Relaxed crystal structures

Cu6TaVSe8 (P-4m2), relaxed in r2SCAN:
{"group": "P-4m2", "cell": {"a": 7.953, "c": 5.626}, "sites": [["Cu", "1a", 0, 0, 0], ["Cu", "1b", 0.5, 0.5, 0], ["Cu", "4i", 0.2476, 0.2476, 0.5], ["Ta", "1c", 0.5, 0.5, 0.5], ["V", "1d", 0, 0, 0.5], ["Se", "4j", 0.2405, 0, 0.2584], ["Se", "4k", 0.2488, 0.5, 0.2499]]}

NaCu2VS4 (P-42m), relaxed in r2SCAN:
{"group": "P-42m", "cell": {"a": 5.395, "c": 6.243}, "sites": [["V", "1a", 0, 0, 0], ["Cu", "2e", 0.5, 0, 0], ["Na", "1b", 0.5, 0.5, 0.5], ["S", "4n", 0.2317, 0.2317, 0.2026]]}

K2CuVS4 (Fddd), relaxed in r2SCAN:
{"group": "Fddd", "origin": 2, "cell": {"a": 5.355, "b": 12.946, "c": 23.003}, "sites": [["V", "8a", 0.125, 0.125, 0.125], ["Cu", "8b", 0.625, 0.125, 0.125], ["K", "16g", 0.125, 0.125, 0.4468], ["S", "32h", 0.3589, 0.0273, 0.179]]}

NaCu5V2S8 (I-4m2), relaxed in r2SCAN:
{"group": "I-4m2", "cell": {"a": 7.607, "c": 11.91}, "sites": [["Cu", "2a", 0, 0, 0], ["Na", "2b", 0, 0, 0.5], ["V", "4e", 0, 0, 0.2348], ["Cu", "8h", 0.2605, 0.7605, 0.25], ["S", "8i", 0.2383, 0, 0.129], ["S", "8i", 0, 0.2341, 0.3408]]}
